Relaxed structures from a DFT study of the fcc Rh(111) / 1 atomic plane of bcc Ta(110) / fcc Rh(111) junction

They can include metastable forms and reference structures, such as a clean host or a free molecule. Learned potentials proposed many of the starting structures, and made any amorphous part.

One of the parted halves (Rh55Ta9), relaxed in r2SCAN with the first 22 atoms held:
64
Lattice="4.6611 0 0 -2.3306 14.8112 0 0 0 35" pbc="T T F"
Rh 3.109 0 6.5
Rh 0.778 1.346 6.5
Rh 3.109 2.693 6.5
Rh 0.778 4.039 6.5
Rh 3.109 5.386 6.5
Rh 0.778 6.732 6.5
Rh 3.109 8.079 6.5
Rh 0.778 9.425 6.5
Rh -1.552 10.772 6.5
Rh 0.778 12.118 6.5
Rh -1.552 13.465 6.5
Rh 1.555 0 8.692
Rh 3.885 1.346 8.692
Rh 1.555 2.693 8.692
Rh 3.885 4.039 8.692
Rh 1.555 5.386 8.692
Rh -0.776 6.732 8.692
Rh 1.555 8.079 8.692
Rh -0.776 9.425 8.692
Rh 1.555 10.772 8.692
Rh -0.776 12.118 8.692
Rh 1.555 13.465 8.692
Rh 0.01 0.009 10.847
Rh 0.011 5.378 10.846
Rh 2.331 6.729 10.843
Rh -0.009 8.079 10.846
Rh 2.322 12.12 10.847
Rh 0 13.47 10.844
Rh 2.348 1.354 10.854
Rh 0.02 2.694 10.859
Rh 2.348 4.033 10.854
Rh 2.317 9.427 10.85
Rh -0.014 10.772 10.85
Rh 3.119 5.401 13.03
Rh 0.768 6.75 13.027
Rh 3.083 8.1 13.036
Rh 0.752 12.103 13.036
Rh -1.563 13.453 13.027
Rh 0.788 14.803 13.029
Rh 0.801 1.349 13.051
Rh 3.138 2.696 13.07
Rh 0.801 4.045 13.051
Rh 0.752 9.435 13.055
Rh -1.579 10.768 13.055
Rh -0.806 6.709 15.238
Rh 1.524 13.493 15.239
Rh 1.587 0.053 15.257
Rh 1.585 5.341 15.258
Rh 1.491 8.056 15.309
Rh -0.839 12.147 15.309
Rh 3.929 1.362 15.355
Rh 1.6 2.696 15.395
Rh 3.929 4.028 15.355
Rh -0.853 9.419 15.356
Rh 1.478 10.783 15.356
Ta 0.363 6.006 17.389
Ta -1.967 14.199 17.385
Ta 2.611 1.074 17.52
Ta 2.613 4.317 17.517
Ta 2.774 7.684 17.463
Ta 0.507 9.31 17.522
Ta 2.839 10.892 17.521
Ta 0.442 12.517 17.462
Ta 0.241 2.693 17.557

One of the parted halves (Rh55), relaxed in r2SCAN with the first 22 atoms held:
55
Lattice="4.6611 0 0 -2.3306 14.8112 0 0 0 35" pbc="T T F"
Rh 1.555 0 26.335
Rh 3.885 1.346 26.335
Rh 1.555 2.693 26.335
Rh 3.885 4.039 26.335
Rh 1.555 5.386 26.335
Rh -0.776 6.732 26.335
Rh 1.555 8.079 26.335
Rh -0.776 9.425 26.335
Rh 1.555 10.772 26.335
Rh -0.776 12.118 26.335
Rh 1.555 13.465 26.335
Rh 3.109 0 28.527
Rh 0.778 1.346 28.527
Rh 3.109 2.693 28.527
Rh 0.778 4.039 28.527
Rh 3.109 5.386 28.527
Rh 0.778 6.732 28.527
Rh 3.109 8.079 28.527
Rh 0.778 9.425 28.527
Rh -1.552 10.772 28.527
Rh 0.778 12.118 28.527
Rh -1.552 13.465 28.527
Rh 1.55 0.006 19.818
Rh 3.881 1.352 19.818
Rh 1.55 2.698 19.818
Rh 3.881 4.046 19.818
Rh 1.55 5.391 19.818
Rh -0.779 6.737 19.817
Rh 1.55 8.084 19.818
Rh -0.78 9.432 19.818
Rh 1.551 10.778 19.818
Rh -0.78 12.123 19.818
Rh 1.549 13.47 19.819
Rh 3.105 0.004 21.967
Rh 0.774 1.35 21.967
Rh 3.106 2.697 21.968
Rh 0.775 4.043 21.967
Rh 3.105 5.39 21.966
Rh 0.774 6.737 21.967
Rh 3.106 8.083 21.968
Rh 0.775 9.429 21.967
Rh -1.556 10.776 21.966
Rh 0.775 12.122 21.968
Rh -1.555 13.469 21.968
Rh 0.001 0.002 24.154
Rh 2.33 1.348 24.154
Rh 0 2.695 24.154
Rh 2.332 4.041 24.154
Rh 0 5.388 24.154
Rh 2.33 6.734 24.154
Rh 0.001 8.081 24.154
Rh 2.332 9.427 24.154
Rh 0 10.773 24.154
Rh 2.331 12.12 24.154
Rh 0.001 13.466 24.154
